Relaxed point defects in NiIr2 (Immm)

Each is one defect in a periodic cell, named by the atoms that it adds and removes. Nearby atoms may have rearranged, and its site needn't be the most stable one. Unless it was free, the lattice is the bulk crystal's, which may come from another functional.

Pb in place of one Ir atom (Ir37Ni19Pb), relaxed in r2SCAN:
57
Lattice="-5.4058 0 7.8487 -6.7572 -5.5307 -3.9243 -1.3514 -9.2178 3.9243" pbc="T T T"
Ir -6.764 -9.204 -1.296
Pb -6.758 -5.53 -1.26
Ni -8.108 -11.052 -0.008
Ni -8.169 -7.414 0.036
Ni -5.351 -7.418 0.03
Ni -5.352 -3.655 0.027
Ni -2.711 -3.704 -0.012
Ir -6.722 -12.837 1.256
Ir -9.469 -9.237 1.299
Ir -6.755 -9.222 1.297
Ir -4.041 -9.223 1.307
Ir -9.451 -5.528 1.3
Ir -4.067 -5.538 1.289
Ir -1.386 -1.908 1.261
Ir -6.762 -5.534 1.405
Ir -8.104 -11.073 2.628
Ir -5.39 -11.053 2.644
Ir -10.809 -7.375 2.611
Ir -8.12 -7.398 2.635
Ir -5.397 -7.394 2.638
Ir -2.696 -7.373 2.608
Ir -5.4 -3.677 2.632
Ir -2.717 -3.699 2.641
Ni -9.447 -9.246 3.911
Ni -6.751 -9.227 3.92
Ni -4.03 -9.216 3.944
Ni -9.466 -5.531 3.933
Ni -4.086 -5.52 3.91
Ni -4.056 -1.839 3.926
Ni -9.523 -12.866 3.957
Ni -6.77 -5.528 3.955
Ir -8.115 -11.071 5.215
Ir -5.408 -11.062 5.225
Ir -10.821 -11.045 5.226
Ir -10.777 -7.438 5.182
Ir -8.11 -7.387 5.216
Ir -5.408 -7.373 5.217
Ir -2.733 -7.307 5.179
Ir -8.1 -3.672 5.216
Ir -5.399 -3.677 5.214
Ir -12.167 -12.898 6.534
Ir -6.774 -9.219 6.542
Ir -9.389 -5.528 6.543
Ir -6.74 -5.528 6.542
Ir -6.747 -1.841 6.536
Ir -9.476 -12.885 6.561
Ir -9.442 -9.228 6.567
Ir -4.124 -9.215 6.553
Ir -4.074 -5.524 6.563
Ni -8.096 -11.061 7.842
Ni -10.798 -11.031 7.838
Ni -8.093 -7.375 7.844
Ni -5.421 -7.37 7.848
Ni -5.412 -3.687 7.843
Ir -6.752 -9.217 9.139
Ir -6.762 -5.523 9.139
Ni -6.749 -9.216 11.714
